Relaxed structures: Pt(111) on LiTaO3(11−20) (lithium niobate structure)

The metal film is strained to fit the substrate, and the learned potential PET-MAD placed it. DFT then relaxed the substrate's upper half and the film's two nearest planes, with the rest of the film rigid.

The substrate's slab alone (8 Li, 24 O and 8 Ta atoms), relaxed in r2SCAN+rVV10:
40
Lattice="0.4814 5.4349 0 -7.4793 0 0 0 0 30.0356" pbc="T T F"
Li -6.221 3.917 5.5
O -5.466 0.146 5.868
O -7.205 2.365 6.185
O -0.092 4.885 6.548
Ta -6.665 0.72 7.097
O -2.742 3.482 7.128
Li -3.553 5.169 7.16
Ta -0.966 3.341 7.436
O -0.912 1.531 8.319
O -5.316 4.712 8.331
Li -4.297 3.025 8.436
O -5.748 1.802 8.541
O -0.644 4.174 9.078
O -3.409 0.478 9.152
Ta -5.335 0.293 9.916
Ta -1.669 0.529 9.919
Li -7.16 2.681 9.97
O -7.137 0.518 10.551
O -1.796 2.179 10.812
O -4.467 4.167 10.91
O -4.682 1.414 11.465
O -1.635 4.931 11.518
O -6.883 3.254 11.838
Li -3.416 5.263 12.311
Li -6.911 5.401 12.387
Ta -5.092 2.931 12.514
Ta -1.356 3.245 12.47
O -3.166 3.2 13.117
O -0.908 1.451 13.286
O -5.216 4.856 13.346
O -0.74 4.259 13.993
O -5.589 2.127 14.15
O -3.374 0.661 14.923
Ta -1.408 0.734 14.926
Ta -5.326 0.122 15.025
Li -7.158 3.187 15.246
Li -3.24 2.835 15.277
O -7.146 0.234 15.698
O -1.404 2.306 15.828
O -4.432 4.094 15.952

The strained film alone (24 Pt atoms), relaxed in r2SCAN+rVV10:
24
Lattice="0.4814 5.4349 0 -7.4793 0 0 0 0 30.0356" pbc="T T F"
Pt -1.042 0.893 17.851
Pt -5.948 1.799 17.851
Pt -3.374 2.705 17.851
Pt -0.801 3.611 17.851
Pt -5.707 4.516 17.851
Pt -3.134 5.422 17.851
Pt -6.964 0.496 20.087
Pt -4.391 1.402 20.087
Pt -1.818 2.308 20.087
Pt -6.724 3.214 20.087
Pt -4.151 4.12 20.087
Pt -1.577 5.025 20.087
Pt -5.391 0.118 22.291
Pt -2.818 1.024 22.291
Pt -0.245 1.93 22.291
Pt -5.151 2.836 22.291
Pt -2.578 3.742 22.291
Pt -0.004 4.647 22.291
Pt -1.183 0.722 24.557
Pt -6.089 1.628 24.557
Pt -3.515 2.534 24.557
Pt -0.942 3.44 24.557
Pt -5.848 4.346 24.557
Pt -3.275 5.251 24.557
